Relaxed surfaces of SiFe2B2 (Cmmm)

Miller indices refer to the conventional cell with roughly a = 2.9 Å, b = 10.3 Å, c = 2.9 Å. A slab's termination, or an adsorbate's site, needn't be the most stable one. Unless it was free, the lattice is the bulk crystal's, which may come from another functional.

A (111) slab (12 B, 12 Fe and 6 Si atoms, net moment 18.4 μB), relaxed in r2SCAN with the first 10 atoms held:
30
Lattice="4.0379 0 0 -1.0486 5.3152 0 0 0 24.8561" pbc="T T F"
B 1.205 2.066 11.032
Fe 3.224 2.783 11.17
Si 1.205 4.167 11.438
Fe 0.235 0.235 11.705
B 2.254 0.952 11.844
B 3.302 1.683 13.012
Fe 1.283 2.4 13.151
Si -0.736 3.784 13.418
Fe 1.283 5.167 13.686
B 0.313 0.569 13.825
B 1.103 2.935 7.069
Fe 3.203 3.622 7.33
Si 1.165 4.966 7.388
B 2.205 1.779 7.604
Fe 0.204 1.086 7.713
B 3.183 2.441 8.976
Fe 1.183 3.152 9.243
Si -0.862 4.572 9.442
Fe 2.191 0.674 9.722
B 0.178 1.351 9.84
B 1.34 1.284 15.016
Fe 3.365 1.961 15.134
Si 1.331 3.378 15.414
Fe -0.714 4.799 15.613
B 2.373 0.194 15.88
Fe 1.314 1.549 17.143
B 3.35 0.856 17.252
Si 3.342 2.985 17.468
Fe 1.304 4.328 17.526
B -0.634 5.015 17.787

A (041) slab (12 B, 12 Fe and 6 Si atoms, net moment 18.1 μB), relaxed in r2SCAN:
30
Lattice="2.91 0 0 1.455 7.6538 0 0 0 24.3705" pbc="T T F"
B 2.91 1.593 7.057
B 1.455 2.284 7.241
Fe 2.91 3.731 7.413
Si 1.455 5.679 7.386
Fe 1.455 0.162 7.51
B 1.455 7.148 8.939
Si 1.455 3.598 9.247
Fe 2.91 1.632 9.271
Fe 2.91 5.653 9.454
B 1.455 0.142 9.64
B 1.455 5.032 10.868
Si 1.455 1.551 11.203
Fe 1.455 7.191 11.152
Fe 2.91 3.528 11.336
B 2.91 5.673 11.581
B 1.455 2.954 12.79
Fe 1.455 5.098 13.035
Fe 2.91 1.436 13.219
Si 2.91 7.076 13.167
B 2.91 3.595 13.503
B 1.455 0.831 14.731
Fe 1.455 2.974 14.917
Si 2.91 5.029 15.123
Fe 1.455 6.994 15.1
B 2.91 1.479 15.431
Fe 1.455 0.811 16.861
Si 2.91 2.948 16.984
Fe 1.455 4.896 16.958
B 2.91 6.343 17.129
B 1.455 7.033 17.313

A (131) slab (28 B, 28 Fe and 14 Si atoms, net moment 33.1 μB), relaxed in r2SCAN:
70
Lattice="6.0981 0 0 -1.1815 7.989 0 0 0 26.3567" pbc="T T F"
Si -1.034 7.842 7.09
B 3.143 1.466 7.751
B 2.501 5.419 7.761
B 2.081 0.164 7.937
Fe 1.173 2 7.91
B 1.393 4.185 8.046
Fe 0.569 6.122 7.987
Si 4.456 5.584 8.097
Fe 2.841 7.448 8.193
Si 5.034 1.745 8.259
Fe 3.29 3.471 8.264
Fe -0.274 3.902 9.434
B 1.738 3.219 9.487
B 1.201 7.237 9.494
Fe -0.85 7.896 9.564
Fe 2.615 1.281 9.95
B 0.548 2 9.857
Fe 2.021 5.295 9.938
B -0.023 5.994 9.865
Si 3.576 3.52 10.525
Si 3.018 7.489 10.508
B 1.006 1.03 11.233
B 0.415 5.009 11.21
Fe 5.081 1.717 11.296
Fe 4.51 5.707 11.323
Fe 1.307 3.117 11.592
B 5.367 3.786 11.582
Fe 0.731 7.108 11.613
B 4.778 7.787 11.625
Si 2.846 1.315 12.294
Si 2.258 5.305 12.297
B -0.284 2.82 12.965
Fe 3.755 3.509 13.013
B -0.865 6.815 12.989
Fe 3.163 7.494 13.015
Fe 0.628 0.915 13.342
Fe 0.036 4.899 13.343
B 4.656 1.594 13.368
B 4.075 5.588 13.392
Si 1.534 3.104 14.059
Si 0.946 7.093 14.062
B 5.112 0.621 14.732
Fe 3.06 1.301 14.743
B 4.523 4.623 14.774
Fe 2.484 5.291 14.765
Fe 5.38 2.701 15.034
B 3.377 3.399 15.147
Fe 4.808 6.691 15.06
B 2.785 7.378 15.124
Si 0.773 0.92 15.849
Si 0.215 4.888 15.832
Fe 1.77 3.114 16.419
Fe 1.176 7.127 16.407
B 3.814 2.415 16.492
B 3.243 6.408 16.5
Fe 4.641 0.512 16.793
B 2.591 1.172 16.862
Fe 4.066 4.506 16.923
B 2.053 5.189 16.87
Fe 0.502 4.937 18.093
Si 4.856 6.663 18.097
Fe 0.95 0.961 18.163
Si 5.433 2.824 18.26
B 2.399 4.223 18.311
B 2.892 0.255 18.42
Fe 3.222 2.286 18.369
Fe 2.619 6.409 18.447
B 1.29 2.989 18.596
B 0.649 6.942 18.605
Si 4.825 0.566 19.267

A (061) slab (32 B, 32 Fe and 16 Si atoms, net moment 46.9 μB), relaxed in r2SCAN with the first 30 atoms held:
80
Lattice="5.82 0 0 1.455 9.8876 0 0 0 25.96" pbc="T T F"
Fe 2.91 0.822 11.044
Fe 5.82 0.822 11.044
B 2.91 9.135 11.163
B 5.82 9.135 11.163
Si 1.455 2.754 11.503
Si 4.365 2.754 11.503
B 1.455 6.261 11.842
B 4.365 6.261 11.842
Fe 2.91 4.687 11.961
Fe 5.82 4.687 11.961
Fe 1.455 8.331 12.522
Fe 4.365 8.331 12.522
B 2.91 6.757 12.64
B 5.82 6.757 12.64
Si 1.455 0.377 12.98
Si 4.365 0.377 12.98
B 1.455 3.884 13.32
B 4.365 3.884 13.32
Fe 2.91 2.309 13.438
Fe 5.82 2.309 13.438
Fe 1.455 5.954 13.999
Fe 4.365 5.954 13.999
B 2.91 4.379 14.118
B 5.82 4.379 14.118
Si 2.91 7.886 14.458
Si 5.82 7.886 14.458
B 1.455 1.506 14.797
B 4.365 1.506 14.797
Fe 1.455 9.819 14.916
Fe 4.365 9.819 14.916
Si 5.823 0.166 7.069
B 2.927 3.567 7.423
B 1.465 4.258 7.415
B 5.809 3.607 7.47
Fe 1.422 2.14 7.68
Fe 4.392 2.101 7.683
B 4.355 4.165 8.008
Fe 2.886 5.606 8.165
Fe 5.838 5.618 8.164
Si 1.454 7.538 8.478
Si 4.362 7.495 8.493
B 2.909 1.181 8.817
B 5.821 1.19 8.913
Fe 2.898 9.521 9.043
Fe 5.837 9.51 9.04
Fe 2.927 3.215 9.625
B 1.471 1.692 9.685
B 4.35 1.661 9.694
Fe 5.803 3.231 9.652
Si 1.457 5.138 9.955
Si 4.365 5.163 9.969
B 4.365 8.643 10.332
B 1.456 8.659 10.341
Fe 2.915 7.104 10.544
Fe 5.815 7.103 10.543
Fe 1.46 3.538 15.417
Fe 4.36 3.537 15.416
B 2.91 1.997 15.628
B 5.819 1.982 15.619
Si 2.91 5.478 15.991
Si 5.818 5.502 16.005
Fe 1.472 7.409 16.308
Fe 4.348 7.426 16.335
B 5.804 8.949 16.275
B 2.925 8.98 16.266
Fe 1.438 1.13 16.92
Fe 4.377 1.119 16.917
B 1.454 9.451 17.047
B 4.366 9.46 17.143
Si 2.913 3.146 17.467
Si 5.821 3.103 17.482
Fe 1.437 5.022 17.797
Fe 4.389 5.035 17.795
B 2.92 6.476 17.952
Fe 2.883 8.54 18.277
Fe 5.853 8.5 18.28
B 5.81 6.383 18.545
B 1.466 7.034 18.49
B 4.348 7.074 18.537
Si 5.817 0.588 18.891
